Relaxed structures from a DFT study of these cases:
- an O vacancy with added H near the interface of HfO2 on Si(001)
- an O vacancy near the interface of HfO2 on Si(001)

They can include metastable forms and reference structures, such as a clean host or a free molecule. Learned potentials proposed many of the starting structures, and made any amorphous part.

A periodic cell (H5Hf39O90Si104, charge -1), relaxed in r2SCAN:
238
Lattice="10.8885 0 0 0 10.8885 0 -0.3885 -0.5417 31.6355" pbc="T T T"
O 6.654 9.762 0.001
O 1.402 9.457 0.145
O 1.223 4.22 0.269
Si 7.71 8.492 0.392
Si 0.18 10.528 0.388
Si 5.539 0.009 0.5
Si 2.411 3.111 0.529
Si 10.874 5.241 0.618
Si 2.466 8.322 0.667
Si 7.529 3.249 0.784
Si 5.877 5.015 0.751
Si 1.245 1.373 1.679
Si 9.394 9.53 1.739
Si 4.018 9.614 1.84
Si 4.012 4.132 1.916
Si 1.186 6.822 1.913
Si 6.738 6.876 1.882
Si 6.66 1.443 1.969
Si 9.357 4.109 1.973
Si 8.104 0.038 3.177
Si 2.601 0.08 3.159
Si 10.769 2.668 3.171
Si 2.622 5.501 3.237
Si 5.325 8.206 3.216
Si 10.699 8.199 3.214
Si 5.261 2.737 3.328
Si 8.088 5.561 3.31
Si 1.242 4.083 4.534
Si 1.219 9.583 4.525
Si 6.713 9.57 4.546
Si 3.911 1.373 4.638
Si 9.424 1.367 4.591
Si 6.671 4.148 4.6
Si 3.951 6.867 4.601
Si 9.432 6.87 4.671
Si 5.328 0.011 5.929
Si 8.043 2.75 5.926
Si 10.798 5.451 5.939
Si 2.566 8.218 5.925
Si 10.764 0.015 5.951
Si 2.567 2.756 5.963
Si 5.302 5.491 5.964
Si 8.031 8.226 5.965
Si 1.216 1.389 7.311
Si 6.676 1.384 7.301
Si 3.941 4.113 7.324
Si 9.41 4.106 7.286
Si 1.243 6.826 7.316
Si 6.673 6.854 7.309
Si 3.953 9.549 7.287
Si 9.395 9.56 7.333
Si 2.594 0.025 8.636
Si 8.047 5.476 8.63
Si 8.024 0.024 8.69
Si 5.308 2.736 8.67
Si 10.749 2.75 8.665
Si 2.589 5.467 8.701
Si 5.292 8.187 8.665
Si 10.745 8.175 8.676
Si 3.924 1.368 10.028
Si 9.398 1.398 10.028
Si 6.691 4.126 9.989
Si 9.385 6.802 10.041
Si 1.247 9.548 9.997
Si 6.635 9.54 10.044
Si 1.213 4.091 10.057
Si 3.967 6.821 10.053
Si -0.101 0.031 11.35
Si 5.257 0.008 11.406
Si 2.574 2.716 11.416
Si 8.045 2.789 11.358
Si 5.332 5.434 11.392
Si 10.745 5.452 11.427
Si 7.971 8.127 11.384
Si 2.587 8.192 11.376
Si 9.383 9.535 12.604
Si 6.618 1.468 12.651
Si 3.969 4.071 12.749
Si 1.267 6.815 12.741
Si 1.221 1.356 12.809
Si 9.38 4.097 12.811
Si 6.643 6.76 12.829
Si 3.902 9.518 12.805
Si 8.014 0.074 13.835
Si 10.709 8.185 13.979
Si 2.669 5.457 14.109
Si 2.563 -0.006 14.213
Si 5.309 2.732 14.159
Si -0.112 2.757 14.173
Si 8.006 5.395 14.235
Si 5.227 8.107 14.161
Si 6.699 9.608 15.161
Si 9.266 1.353 15.326
Si 9.479 6.799 15.425
Si 1.327 4.121 15.501
Si 1.133 9.448 15.463
Si 4.002 1.322 15.563
Si 6.611 4.057 15.666
Si 3.938 6.75 15.676
Si 8.102 8.35 16.464
Si 10.331 -0.263 16.591
Si 0.336 5.873 16.724
Si 1.984 7.632 16.684
Si 5.576 -0.014 16.765
Si 7.702 2.306 16.821
Si 2.91 2.964 16.854
Si 5.126 5.216 17.172
O 9.164 9.512 17.21
O 6.677 1.096 17.328
O 6.966 7.642 17.349
O 3.995 4.034 17.528
O 5.019 9.857 17.945
H 8.407 2.828 18.018
O 10.576 0.436 18.059
O 2.244 2.22 18.128
H 2.158 8.062 18.09
O -0.071 5.402 18.215
O 5.681 5.772 18.622
Hf 5.983 7.956 19.093
Hf 9.214 10.244 19.324
O 7.751 8.916 19.421
Hf 1.054 1.404 19.481
O 1.708 10.29 19.524
O 3.907 7.851 19.583
Hf 3.71 9.997 19.678
O 10.624 2.84 19.832
O 8.489 6.115 19.837
O 4.444 1.007 19.92
O 8.037 0.854 19.972
O 6.023 3.081 20.012
Hf 10.061 4.827 19.958
O 10.152 8.734 20.248
O 2.539 4.541 20.423
Hf 4.043 3.097 20.528
Hf 6.824 4.883 20.555
O 5.509 9.634 20.591
O 8.518 3.732 20.74
O 10.521 0.357 20.767
O 6.502 7.197 20.946
Hf 6.228 0.771 20.979
O 2.235 1.975 21.056
Hf 3.221 6.513 21.073
Hf 8.469 7.833 21.162
O 4.834 5.005 21.251
Hf 9.237 1.943 21.435
Hf 0.899 9.562 21.444
O 0.361 5.295 21.459
O 1.489 7.626 21.551
O 2.974 10.087 21.615
O 7.664 9.82 21.889
Hf 1.615 3.803 22.248
O 7.411 1.794 22.336
O 4.883 2.198 22.323
H 3.44 3.537 22.293
O 4.225 7.592 22.321
O 9.11 6.258 22.378
O -0.196 2.779 22.578
O 6.891 4.739 22.611
Hf 5.71 8.741 22.616
O 10.142 8.655 22.768
O 5.398 -0.069 22.86
Hf 3.359 0.681 22.922
O 2.928 5.481 22.942
Hf 0.138 6.704 22.991
O 1.068 -0.399 23.291
O 9.429 0.631 23.293
Hf 4.96 4.41 23.333
O 7.497 7.945 23.351
O 2.132 2.144 23.609
Hf 8.698 9.725 23.663
O 0.785 4.961 24.019
Hf 7.793 5.973 23.989
Hf 0.299 1.405 24.063
Hf 6.575 1.491 24.134
O 5.632 5.987 24.429
O 1.545 7.619 24.357
O 3.227 10.27 24.465
O 5.145 8.554 24.723
O 6.095 3.281 24.805
O 9.879 6.627 24.815
Hf 2.565 5.888 24.942
O 6.754 -0.303 25.063
O 3.633 4.127 25.059
O 8.533 4.421 25.113
O 4.644 1.308 25.178
Hf 1.546 9.443 25.275
O 0.269 2.805 25.518
O 8.143 1.655 25.58
O 8.942 9.502 25.633
Hf 10.455 4.711 25.733
O 0.713 0.326 25.792
Hf 4.757 10.227 25.811
O 7.565 6.881 25.905
Hf 5.606 7.167 26.153
Hf 4.389 2.903 26.453
O 1.322 5.556 26.505
O 3.58 6.747 26.476
Hf 7.593 3.379 26.63
Hf 9.321 7.666 26.577
O 0.288 8.575 26.804
O 3.011 9.31 26.751
Hf 7.843 -0.083 26.915
O 5.725 4.438 26.904
O 6.124 9.123 27.067
Hf 0.353 1.778 27.324
O 2.443 2.703 27.333
O 9.617 3.312 27.269
O 6.488 1.757 27.366
O 9.808 5.893 27.481
O 9.675 0.443 27.736
O 4.265 0.391 27.814
Hf 2.13 6.599 28.08
O 6 6.831 28.24
O 8.752 8.81 28.185
O 1.293 0.172 28.506
Hf -0.265 9.72 28.643
O 7.679 4.239 28.667
Hf 2.971 9.849 28.655
O 4.63 3.019 28.765
O 3.519 5.35 28.786
O 6.964 -0.211 28.923
Hf 5.741 4.948 28.892
Hf 9.917 4.513 28.973
O 1.583 8.39 29.004
Hf 5.493 1.18 29.112
O 0.395 2.913 29.053
Hf 2.389 3.61 29.129
O 1.027 5.304 29.135
Hf 6.466 8.634 29.142
O 4.508 8.86 29.418
O 7.554 7.487 30.502
O 10.147 10.215 30.515
O 2.692 2.409 30.699
O 4.73 0.345 30.822
O 5.359 4.882 30.834
O 9.698 5.048 30.889
H 7.388 2.341 30.967
H 2.715 7.089 31.149

A periodic cell (H5Hf39O90Si104, charge -1), relaxed in r2SCAN:
238
Lattice="10.8885 0 0 0 10.8885 0 -0.3885 -0.5417 31.6355" pbc="T T T"
O 6.523 9.565 0.002
O 1.303 4.277 0.12
O 1.388 9.419 0.187
Si 7.7 8.414 0.399
Si 0.187 10.517 0.404
Si 5.407 10.729 0.409
Si 2.398 3.059 0.57
Si 10.857 5.195 0.572
Si 7.543 3.27 0.679
Si 5.907 5.097 0.657
Si 2.437 8.264 0.685
Si 1.212 1.356 1.724
Si 9.366 9.52 1.709
Si 6.592 1.414 1.773
Si 4.031 4.16 1.839
Si 1.14 6.772 1.901
Si 6.771 6.836 1.939
Si 3.973 9.541 1.88
Si 9.36 4.054 1.958
Si 8.038 0.044 3.085
Si 2.587 0.056 3.172
Si 10.743 2.64 3.199
Si 5.266 2.718 3.222
Si 2.613 5.473 3.203
Si 5.325 8.166 3.231
Si 10.671 8.182 3.188
Si 8.123 5.517 3.32
Si 1.242 4.064 4.522
Si 1.194 9.553 4.51
Si 6.702 9.571 4.515
Si 9.364 1.329 4.558
Si 3.924 1.377 4.591
Si 6.667 4.1 4.553
Si 3.931 6.832 4.587
Si 9.437 6.855 4.669
Si 5.322 0.008 5.9
Si 10.726 -0.015 5.918
Si 2.569 2.735 5.937
Si 8.021 2.722 5.909
Si 5.293 5.448 5.925
Si 10.804 5.438 5.929
Si 2.551 8.194 5.906
Si 8.02 8.217 5.936
Si 1.195 1.365 7.267
Si 6.662 1.364 7.29
Si 3.935 4.09 7.304
Si 9.398 4.086 7.254
Si 1.239 6.809 7.308
Si 6.657 6.831 7.265
Si 3.941 9.538 7.251
Si 9.38 9.536 7.318
Si 2.574 0.006 8.601
Si 10.738 2.729 8.632
Si 8.034 5.461 8.595
Si 5.28 8.168 8.626
Si 8.012 0.005 8.672
Si 5.297 2.718 8.655
Si 2.588 5.448 8.682
Si 10.735 8.156 8.66
Si 3.903 1.349 9.999
Si 9.387 1.382 10.004
Si 1.201 4.071 10.024
Si 6.682 4.114 9.964
Si 3.962 6.809 10.028
Si 9.371 6.782 10.014
Si 1.236 9.533 9.976
Si 6.621 9.517 10.012
Si -0.113 0.017 11.328
Si 8.035 2.776 11.333
Si 5.241 -0.013 11.37
Si 2.557 2.699 11.387
Si 5.326 5.424 11.369
Si 10.734 5.431 11.395
Si 7.96 8.111 11.355
Si 2.579 8.176 11.353
Si 6.597 1.451 12.613
Si 9.371 9.517 12.577
Si 3.952 4.057 12.715
Si 1.254 6.795 12.712
Si 1.206 1.346 12.787
Si 9.375 4.081 12.786
Si 6.639 6.749 12.804
Si 3.895 9.506 12.779
Si 7.999 0.064 13.799
Si 10.699 8.165 13.952
Si 5.284 2.713 14.122
Si 2.654 5.436 14.083
Si 5.226 8.101 14.134
Si 2.552 -0.015 14.182
Si -0.122 2.745 14.16
Si 8.006 5.385 14.205
Si 6.694 9.608 15.138
Si 9.246 1.337 15.297
Si 9.479 6.78 15.409
Si 1.128 9.435 15.424
Si 3.971 1.319 15.546
Si 1.315 4.111 15.498
Si 6.599 4.036 15.607
Si 3.929 6.74 15.632
Si 8.109 8.348 16.428
Si 10.331 -0.274 16.552
Si 5.552 -0.011 16.732
Si 0.343 5.874 16.723
Si 1.989 7.632 16.654
Si 7.682 2.3 16.788
Si 2.9 2.965 16.869
Si 5.131 5.207 17.102
O 9.184 9.492 17.18
O 6.636 1.11 17.313
O 6.966 7.645 17.302
O 4.008 4.028 17.53
O 4.991 9.88 17.921
O 10.583 0.437 18.011
H 8.382 2.84 17.979
H 2.178 8.069 18.055
O 2.3 2.3 18.227
O -0.014 5.413 18.227
O 5.712 5.756 18.531
Hf 5.965 7.985 19.029
Hf 9.231 10.226 19.295
O 7.721 8.968 19.371
Hf 0.997 1.406 19.468
O 1.66 10.294 19.51
O 3.895 7.862 19.57
Hf 3.664 9.98 19.671
O 8.084 0.897 19.846
O 10.567 2.84 19.786
O 8.552 6.133 19.817
O 4.344 1.042 19.887
O 5.981 3.018 19.993
Hf 10.093 4.856 19.973
Hf 3.97 3.143 20.293
O 10.112 8.73 20.289
O 2.491 4.529 20.517
Hf 6.818 4.941 20.458
O 5.494 9.684 20.562
Hf 6.248 0.834 20.731
O 8.498 3.773 20.689
O 6.509 7.121 20.739
O 10.475 0.373 20.752
O 2.124 1.968 21.065
O 4.814 5.03 21.092
Hf 3.331 6.592 21.157
Hf 8.372 7.856 21.158
Hf 9.194 1.989 21.387
Hf 0.861 9.568 21.449
O 0.338 5.283 21.53
O 1.523 7.63 21.594
O 2.965 10.028 21.585
O 7.63 9.898 21.842
O 7.266 1.912 22.144
O 4.158 2.802 22.3
Hf 1.627 3.818 22.303
O 4.42 7.64 22.332
O 9.128 6.361 22.386
O 6.88 4.958 22.506
O 5.225 0.383 22.587
O -0.238 2.825 22.554
Hf 5.691 9.09 22.74
Hf 3.164 0.802 22.761
O 10.198 8.757 22.859
O 3.038 5.407 22.958
Hf 0.141 6.762 23.008
O 1.1 -0.157 23.125
O 7.415 7.979 23.218
O 9.236 0.772 23.343
Hf 5.036 4.495 23.293
O 2.046 2.254 23.673
Hf 8.615 9.779 23.712
Hf 6.658 1.472 24.029
O 0.823 5.014 24.047
Hf 7.822 6.037 24.012
Hf 0.207 1.461 24.081
O 3.256 -0.417 24.424
O 1.619 7.696 24.373
O 6.658 10.319 24.392
O 6.185 3.318 24.524
O 5.69 5.961 24.578
O 4.958 8.563 24.749
O 9.901 6.648 24.816
Hf 2.567 5.937 24.991
O 3.601 4.155 25.058
O 8.495 4.428 25.113
O 4.945 1.312 25.302
Hf 1.662 9.513 25.331
O 0.337 2.817 25.596
O 0.5 0.218 25.686
O 7.863 1.435 25.696
O 8.873 9.588 25.69
Hf 10.416 4.722 25.775
O 7.608 7.058 25.835
Hf 4.798 10.269 25.84
Hf 5.629 7.256 26.146
H 2.457 1.331 26.273
Hf 3.899 2.725 26.332
O 3.602 6.755 26.548
Hf 9.399 7.753 26.542
O 1.331 5.6 26.551
Hf 7.518 3.24 26.659
O 0.402 8.583 26.812
O 3.115 9.476 26.798
O 6.21 9.202 27.04
O 9.509 3.374 27.199
O 5.482 3.684 27.164
Hf 8.082 -0.13 27.334
Hf 0.695 1.721 27.333
O 9.772 5.949 27.438
O 2.454 2.955 27.768
O 9.908 0.44 27.853
O 4.49 0.523 27.889
O 7.207 1.653 28.012
O 6.057 6.664 28.103
Hf 2.196 6.616 28.158
O 8.934 8.853 28.212
O 1.489 0.177 28.529
O 7.636 4.369 28.603
Hf -0.034 9.679 28.703
Hf 3.228 9.945 28.808
Hf 9.705 4.557 28.905
O 3.453 5.246 28.933
O 0.225 2.976 29.021
Hf 5.641 4.779 28.98
O 1.736 8.477 29.043
Hf 6.46 8.417 29.144
O 0.888 5.49 29.218
O 7.039 10.377 29.203
Hf 5.748 1.141 29.299
O 4.499 8.515 29.275
Hf 2.029 3.776 29.512
O 5.246 2.941 29.768
O 7.625 7.426 30.519
O 10.243 10.252 30.52
O 4.463 -0.055 30.628
O 2.607 2.258 30.732
H 7.628 2.344 30.941
O 9.618 4.973 30.887
O 5.439 5.343 30.885
H 2.705 7.052 31.166

A periodic cell (H5Hf39O90Si104, charge -1), relaxed in r2SCAN:
238
Lattice="10.8885 0 0 0 10.8885 0 -0.3885 -0.5417 31.6355" pbc="T T T"
O 1.405 9.447 0.137
O 1.219 4.213 0.241
Si 7.729 8.505 0.39
Si 0.193 10.526 0.387
Si 5.529 0.009 0.484
Si 2.409 3.106 0.495
Si 10.869 5.231 0.595
Si 2.467 8.307 0.653
Si 7.522 3.242 0.78
Si 5.873 5.01 0.774
Si 1.255 1.369 1.669
Si 9.401 9.536 1.74
Si 4.02 9.6 1.826
Si 4.002 4.113 1.906
Si 1.182 6.807 1.895
Si 6.75 6.878 1.875
Si 6.658 1.429 1.958
Si 9.359 4.096 1.957
Si 2.604 0.065 3.147
Si 8.101 0.03 3.175
Si 10.769 2.655 3.159
Si 2.613 5.484 3.223
Si 5.328 8.196 3.206
Si 10.7 8.183 3.202
Si 5.255 2.717 3.316
Si 8.092 5.548 3.297
Si 1.24 4.065 4.525
Si 1.221 9.565 4.511
Si 6.713 9.555 4.539
Si 3.912 1.351 4.631
Si 9.427 1.355 4.582
Si 6.67 4.13 4.581
Si 3.951 6.848 4.583
Si 9.435 6.852 4.661
Si 5.327 -0.01 5.923
Si 10.764 -0.007 5.938
Si 8.04 2.733 5.913
Si 10.797 5.43 5.93
Si 5.299 5.47 5.947
Si 2.566 8.197 5.91
Si 2.564 2.733 5.951
Si 8.031 8.204 5.954
Si 1.216 1.364 7.3
Si 6.677 1.362 7.29
Si 3.94 4.089 7.308
Si 9.408 4.083 7.275
Si 1.245 6.803 7.302
Si 6.671 6.828 7.293
Si 3.952 9.522 7.276
Si 9.397 9.536 7.32
Si 2.592 -0.005 8.625
Si 8.042 5.449 8.617
Si 8.023 -0.002 8.676
Si 5.304 2.711 8.656
Si 10.746 2.721 8.651
Si 2.588 5.439 8.685
Si 10.745 8.147 8.663
Si 5.291 8.157 8.651
Si 3.925 1.337 10.014
Si 9.397 1.367 10.016
Si 1.21 4.06 10.04
Si 6.689 4.095 9.976
Si 3.969 6.787 10.037
Si 9.382 6.773 10.025
Si 1.244 9.517 9.988
Si 6.635 9.509 10.027
Si -0.108 -0.004 11.342
Si 8.039 2.752 11.344
Si 5.26 -0.024 11.391
Si 2.566 2.678 11.398
Si 5.332 5.4 11.381
Si 10.734 5.413 11.407
Si 7.972 8.101 11.37
Si 2.589 8.155 11.358
Si 6.626 1.423 12.645
Si 9.376 9.505 12.604
Si 3.969 4.021 12.726
Si 1.258 6.777 12.711
Si 1.215 1.319 12.798
Si 9.372 4.055 12.796
Si 6.648 6.73 12.81
Si 3.905 9.484 12.783
Si 8.015 0.041 13.859
Si 10.713 8.149 13.961
Si 5.303 2.676 14.141
Si 2.649 5.402 14.063
Si 5.24 8.085 14.138
Si 2.559 -0.052 14.193
Si -0.136 2.703 14.163
Si 8.004 5.359 14.217
Si 6.706 9.569 15.187
Si 9.269 1.304 15.371
Si 9.491 6.757 15.4
Si 1.314 4.061 15.465
Si 1.127 9.415 15.451
Si 4.002 1.253 15.551
Si 6.602 4.011 15.631
Si 3.92 6.71 15.591
Si 8.138 8.309 16.463
Si 2 7.597 16.645
Si 10.342 10.565 16.642
Si 0.362 5.835 16.679
Si 5.576 -0.06 16.802
Si 7.686 2.286 16.831
Si 2.885 2.889 16.816
Si 5.069 5.172 17.064
O 9.195 9.441 17.244
O 6.65 1.084 17.331
O 6.986 7.549 17.284
O 3.944 4 17.437
H 8.391 2.848 18.008
O 5.051 9.83 18.029
O 10.628 0.325 18.126
O 2.281 2.144 18.126
H 2.205 8.002 18.054
O -0.01 5.37 18.181
O 5.559 5.792 18.495
Hf 5.919 7.875 18.97
O 7.675 8.924 19.326
Hf 9.239 10.179 19.433
Hf 1.069 1.379 19.506
O 3.868 7.825 19.64
O 5.978 3.236 19.739
O 1.79 10.266 19.66
O 8.131 0.948 19.83
O 8.529 6.105 19.781
O -0.207 2.852 19.875
Hf 10.071 4.851 19.911
Hf 3.78 9.968 19.851
O 4.65 0.939 20.035
Hf 4.145 3.039 20.447
O 2.573 4.459 20.434
O 10.152 8.667 20.375
Hf 6.829 4.895 20.491
O 8.526 3.749 20.707
O 6.448 6.998 20.689
O 10.57 0.36 20.825
O 5.561 9.445 20.784
Hf 6.455 0.44 20.925
O 2.253 1.971 21.033
Hf 3.232 6.418 21.044
Hf 8.236 7.855 21.096
O 4.829 4.949 21.224
Hf 9.211 1.965 21.396
O 0.322 5.341 21.446
Hf 0.957 9.571 21.498
O 1.556 7.623 21.588
O 8.085 9.98 21.587
O 3.163 10.026 21.774
O 7.308 1.834 22.208
Hf 1.532 3.762 22.156
O 4.448 2.626 22.44
O 9.069 6.485 22.388
O 4.229 7.318 22.458
O 10.599 2.846 22.589
O 6.91 4.842 22.589
O 5.474 0.179 22.793
O 2.949 5.198 22.914
Hf 0.119 6.796 22.983
O 10.323 8.836 22.998
Hf 5.102 8.919 22.96
O 7.259 8.171 23.126
O 1.252 -0.217 23.262
O 9.334 0.716 23.334
Hf 3.301 0.782 23.254
Hf 4.994 4.469 23.329
O 2.031 2.351 23.565
Hf 8.674 9.743 23.61
O 0.74 5.052 23.989
Hf 7.756 6.127 23.979
Hf 0.248 1.469 24.074
Hf 6.636 1.513 24.109
O 3.609 9.82 24.199
O 1.606 7.676 24.35
O 5.699 5.963 24.514
O 6.088 3.264 24.817
O 9.857 6.696 24.799
Hf 2.525 5.894 24.909
O 6.701 -0.272 25.044
O 5.27 8.431 24.962
H 2.459 0.548 25.073
O 4.602 1.281 25.075
O 3.668 4.185 25.118
O 8.47 4.516 25.085
Hf 1.585 9.593 25.229
O 0.276 2.86 25.515
O 8.147 1.675 25.608
O 8.868 9.532 25.603
O 0.333 0.274 25.745
Hf 10.412 4.767 25.699
O 7.582 6.995 25.892
Hf 4.786 10.206 25.905
Hf 5.62 6.997 26.283
Hf 4.396 2.913 26.446
O 1.295 5.57 26.476
O 3.531 6.771 26.477
Hf 7.57 3.416 26.603
Hf 9.357 7.739 26.556
O 0.303 8.651 26.748
O 2.99 9.41 26.721
Hf 7.832 -0.08 26.913
O 5.711 4.55 26.896
O 9.584 3.363 27.225
O 6.177 9.218 27.151
Hf 0.288 1.791 27.289
O 6.387 1.809 27.303
O 2.446 2.712 27.31
O 9.787 5.935 27.458
O 4.261 0.417 27.825
O 9.612 0.508 27.816
Hf 2.112 6.617 28.052
O 8.762 8.867 28.175
O 6.024 6.853 28.34
O 1.28 0.216 28.436
Hf -0.282 9.774 28.628
O 7.65 4.228 28.663
Hf 2.951 9.889 28.66
O 4.622 3.061 28.752
O 3.497 5.372 28.786
Hf 9.902 4.541 28.945
Hf 5.727 4.947 28.929
O 6.979 -0.122 28.972
O 0.36 2.931 29.011
O 1.579 8.421 28.969
Hf 5.488 1.222 29.122
Hf 2.361 3.624 29.094
O 1.001 5.317 29.107
Hf 6.478 8.705 29.19
O 4.498 8.899 29.396
O 7.617 7.532 30.501
O 10.174 10.235 30.513
O 2.673 2.405 30.657
O 4.71 0.358 30.816
O 5.341 4.88 30.859
O 9.686 5.042 30.871
H 7.357 2.346 30.955
H 2.71 7.081 31.127
O 6.257 9.219 31.599

A periodic cell (H5Hf39O90Si104, charge -1), relaxed in r2SCAN:
238
Lattice="10.8885 0 0 0 10.8885 0 -0.3885 -0.5417 31.6355" pbc="T T T"
O 6.472 9.528 0.015
O 1.362 9.359 0.169
O 1.165 4.122 0.317
Si 7.644 8.369 0.409
Si 0.166 10.464 0.394
Si 5.356 10.684 0.451
Si 2.37 3.038 0.577
Si 10.852 5.187 0.629
Si 7.448 3.208 0.716
Si 5.833 5.029 0.724
Si 2.41 8.216 0.697
Si 1.21 1.296 1.708
Si 9.334 9.475 1.7
Si 6.539 1.354 1.822
Si 9.29 4.043 1.932
Si 3.972 4.115 1.902
Si 6.714 6.799 1.95
Si 3.928 9.495 1.91
Si 1.132 6.745 1.953
Si 8.017 -0.004 3.099
Si 2.545 0.012 3.193
Si 10.712 2.612 3.151
Si 10.636 8.153 3.202
Si 5.223 2.674 3.264
Si 2.587 5.447 3.257
Si 8.063 5.473 3.329
Si 5.287 8.129 3.255
Si 9.348 1.31 4.545
Si 1.194 4.022 4.523
Si 1.157 9.519 4.531
Si 6.675 9.533 4.528
Si 3.881 1.33 4.617
Si 6.627 4.063 4.58
Si 3.906 6.803 4.626
Si 9.398 6.813 4.667
Si 5.296 -0.028 5.915
Si 10.698 -0.032 5.923
Si 2.53 2.703 5.946
Si 8.002 2.69 5.913
Si 10.77 5.404 5.932
Si 2.521 8.169 5.927
Si 7.994 8.18 5.944
Si 5.268 5.418 5.953
Si 1.167 1.337 7.28
Si 6.641 1.335 7.294
Si 3.902 4.058 7.314
Si 9.373 4.057 7.263
Si 1.209 6.776 7.314
Si 6.636 6.803 7.282
Si 3.916 9.509 7.267
Si 9.354 9.511 7.319
Si 2.555 -0.015 8.611
Si 10.717 2.707 8.64
Si 8.017 5.436 8.605
Si 5.26 8.143 8.636
Si 7.992 -0.02 8.676
Si 5.277 2.693 8.658
Si 2.563 5.423 8.689
Si 10.714 8.135 8.661
Si 3.888 1.327 10.004
Si 9.369 1.358 10.007
Si 1.182 4.048 10.031
Si 6.663 4.091 9.968
Si 3.942 6.784 10.032
Si 9.355 6.761 10.018
Si 1.218 9.509 9.98
Si 6.604 9.495 10.017
Si -0.125 -0.001 11.329
Si 8.023 2.758 11.334
Si 5.229 -0.03 11.374
Si 2.547 2.682 11.39
Si 5.312 5.406 11.37
Si 10.723 5.415 11.397
Si 7.948 8.095 11.356
Si 2.567 8.159 11.355
Si 6.588 1.435 12.614
Si 9.359 9.503 12.577
Si 3.943 4.041 12.715
Si 1.244 6.778 12.71
Si 1.198 1.328 12.786
Si 9.367 4.064 12.785
Si 6.628 6.735 12.802
Si 3.885 9.49 12.781
Si 7.993 0.055 13.798
Si 10.694 8.154 13.946
Si 5.281 2.704 14.12
Si 2.65 5.425 14.078
Si 5.222 8.092 14.135
Si 2.548 -0.027 14.183
Si -0.123 2.731 14.158
Si 8.001 5.375 14.196
Si 6.689 9.601 15.139
Si 9.248 1.324 15.295
Si 9.474 6.771 15.396
Si 1.125 9.421 15.419
Si 3.974 1.308 15.542
Si 1.317 4.102 15.494
Si 6.602 4.031 15.598
Si 3.925 6.729 15.627
Si 8.112 8.342 16.42
Si 10.328 10.594 16.547
Si 1.988 7.622 16.649
Si 5.561 -0.007 16.738
Si 0.342 5.871 16.702
Si 7.692 2.303 16.78
Si 2.915 2.963 16.857
Si 5.144 5.21 17.094
O 9.18 9.479 17.176
O 6.644 1.119 17.306
O 6.968 7.644 17.294
O 4.035 4.014 17.538
O 5.011 9.896 17.937
O 10.589 0.412 18.002
H 8.39 2.847 17.97
H 2.169 8.049 18.053
O 2.333 2.306 18.224
O -0.016 5.425 18.204
O 5.72 5.767 18.516
Hf 5.981 7.998 19.022
Hf 9.227 10.237 19.303
Hf 0.995 1.412 19.439
O 7.722 8.978 19.369
O 3.921 7.923 19.545
O 1.69 10.312 19.516
O 10.545 2.834 19.674
Hf 3.689 10.03 19.696
O 8.57 6.127 19.811
O 8.086 0.912 19.866
O 4.369 1.086 19.87
O 6.002 3.036 20.029
Hf 10.111 4.842 19.95
Hf 3.965 3.192 20.184
O 10.114 8.753 20.302
O 2.512 4.592 20.416
Hf 6.86 4.959 20.471
O 5.511 9.75 20.61
O 10.491 0.377 20.744
O 8.53 3.776 20.715
O 6.53 7.131 20.727
Hf 6.255 0.916 20.768
O 2.137 1.988 21.005
O 4.832 5.092 21.041
Hf 3.336 6.663 21.115
Hf 8.385 7.873 21.168
Hf 9.23 1.986 21.396
O 0.369 5.301 21.487
Hf 0.863 9.622 21.49
O 1.529 7.676 21.553
O 2.96 10.084 21.618
O 7.684 9.908 21.848
O 7.313 1.937 22.196
O 4.027 2.936 22.211
Hf 1.708 3.838 22.225
O 4.447 7.699 22.304
O -0.081 2.773 22.369
O 9.141 6.363 22.381
O 6.906 4.945 22.519
O 5.218 0.49 22.63
Hf 3.157 0.879 22.746
Hf 5.731 9.144 22.74
O 3.022 5.519 22.884
O 10.216 8.757 22.859
Hf 0.156 6.765 22.96
O 1.084 -0.131 23.218
Hf 4.988 4.6 23.189
O 7.43 7.984 23.21
O 9.271 0.824 23.392
O 2.073 2.33 23.678
Hf 8.674 9.823 23.714
O 0.864 5.033 24.001
Hf 7.844 6.054 24.033
Hf 6.776 1.494 24.106
Hf 0.201 1.736 24.193
O 1.603 7.785 24.314
O 5.83 3.22 24.392
H 9.84 3.209 24.445
O 6.723 10.363 24.358
O 3.281 -0.221 24.504
O 5.752 5.995 24.539
O 4.98 8.614 24.746
O 9.922 6.59 24.802
Hf 2.557 6.057 24.932
O 3.623 4.332 24.974
Hf 1.612 9.646 25.223
O 8.339 4.556 25.417
O 5.16 1.273 25.585
Hf 10.469 4.636 25.682
O 8.896 9.618 25.7
O 0.631 0.421 25.763
O 7.962 1.503 25.779
O 0.753 2.937 25.797
O 7.652 7.176 25.795
Hf 4.755 10.255 25.922
Hf 5.68 7.267 26.101
Hf 4.35 3.003 26.164
O 1.369 5.682 26.509
O 3.652 6.835 26.475
Hf 9.457 7.718 26.536
O 0.359 8.716 26.72
O 3.025 9.516 26.776
Hf 7.768 3.252 26.913
O 5.812 4.003 27.018
O 6.23 9.202 27.052
Hf 8.033 -0.177 27.328
O 9.775 3.281 27.31
Hf 0.555 1.766 27.439
O 2.76 2.625 27.465
O 9.887 5.946 27.507
O 9.848 0.449 27.891
O 4.513 0.308 27.983
O 7.122 1.623 28.07
Hf 2.325 6.608 28.094
O 6.155 6.674 28.081
O 8.921 8.834 28.2
O 1.458 0.168 28.573
O 3.713 5.249 28.678
Hf -0.06 9.662 28.68
O 7.831 4.283 28.763
Hf 3.155 9.886 28.815
Hf 10.123 4.584 28.973
Hf 5.848 4.847 28.966
O 1.665 8.404 28.987
O 0.594 2.959 29.083
Hf 2.61 3.573 29.214
O 1.238 5.317 29.188
O 4.429 8.412 29.237
Hf 6.41 8.423 29.16
O 6.993 10.362 29.239
Hf 5.67 1.113 29.335
O 4.879 2.951 29.301
O 7.52 7.353 30.526
O 10.215 10.204 30.515
O 4.412 -0.099 30.672
O 2.699 2.321 30.784
H 7.375 2.313 30.909
O 5.389 5.128 30.878
O 9.791 5.089 30.872
H 2.689 7 31.187
